Relaxed crystal structures

LiYSi (P-62m), relaxed in r2SCAN:
{"group": "P-62m", "cell": {"a": 7.048, "c": 4.22}, "sites": [["Y", "3g", 0.5755, 0, 0.5], ["Li", "3f", 0.232, 0, 0], ["Si", "2c", "1/3", "2/3", 0], ["Si", "1b", 0, 0, 0.5]]}

YBeB (P63/mmc), relaxed in r2SCAN:
{"group": "P6_3/mmc", "cell": {"a": 3.588, "c": 7.682}, "sites": [["Y", "2a", 0, 0, 0], ["Be", "2c", "1/3", "2/3", 0.25], ["B", "2d", "1/3", "2/3", 0.75]]}

YCoH4 (Cmcm), relaxed in r2SCAN:
{"group": "Cmcm", "cell": {"a": 3.582, "b": 11.611, "c": 4.741}, "sites": [["Y", "4c", 0, 0.1337, 0.25], ["Co", "4c", 0, 0.4034, 0.25], ["H", "4c", 0, 0.9081, 0.25], ["H", "8f", 0, 0.3069, 0.4993], ["H", "4b", 0, 0.5, 0]]}

YRhH4 (Cmcm), relaxed in r2SCAN:
{"group": "Cmcm", "cell": {"a": 3.704, "b": 12.017, "c": 4.904}, "sites": [["Y", "4c", 0, 0.1373, 0.25], ["Rh", "4c", 0, 0.3998, 0.25], ["H", "4c", 0, 0.9048, 0.25], ["H", "8f", 0, 0.3056, 0.5141], ["H", "4b", 0, 0.5, 0]]}

Y2B3H (R-3m), relaxed in r2SCAN:
{"group": "R-3m", "cell": {"a": 3.348, "c": 44.187}, "sites": [["Y", "6c", 0, 0, 0.0433], ["Y", "6c", 0, 0, 0.1298], ["H", "6c", 0, 0, 0.1808], ["B", "6c", 0, 0, 0.3333], ["B", "6c", 0, 0, 0.2464], ["B", "6c", 0, 0, 0.4206]]}

YIrH4 (Cmcm), relaxed in PBEsol:
{"group": "Cmcm", "cell": {"a": 3.767, "b": 11.895, "c": 4.849}, "sites": [["Y", "4c", 0, 0.1304, 0.25], ["Ir", "4c", 0, 0.3921, 0.25], ["H", "4c", 0, 0.894, 0.25], ["H", "8f", 0, 0.303, 0.5222], ["H", "4b", 0, 0.5, 0]]}

YRhH4 (C2/m), relaxed in r2SCAN:
{"group": "C2/m", "cell": {"a": 6.321, "b": 4.347, "c": 4.484, "beta": 115.15}, "sites": [["Rh", "2a", 0, 0, 0], ["Y", "2d", 0, 0.5, 0.5], ["H", "4e", 0.25, 0.25, 0], ["H", "4i", 0.1237, 0, 0.4088]]}

YScSi2H2 (Amm2), relaxed in r2SCAN:
{"group": "Amm2", "cell": {"a": 3.772, "b": 3.848, "c": 11.417}, "sites": [["Y", "2a", 0, 0, 0.158], ["Sc", "2b", 0.5, 0, 0.8623], ["Si", "2a", 0, 0, 0.4417], ["Si", "2b", 0.5, 0, 0.5604], ["H", "2a", 0, 0, 0.7605], ["H", "2b", 0.5, 0, 0.2696]]}

Y2B3H (Cmcm), relaxed in r2SCAN:
{"group": "Cmcm", "cell": {"a": 3.812, "b": 23.254, "c": 3.304}, "sites": [["Y", "4c", 0, 0.4386, 0.25], ["Y", "4c", 0, 0.6929, 0.25], ["B", "4c", 0, 0.0197, 0.25], ["B", "4c", 0, 0.1032, 0.25], ["B", "4c", 0, 0.8636, 0.25], ["H", "4c", 0, 0.246, 0.25]]}
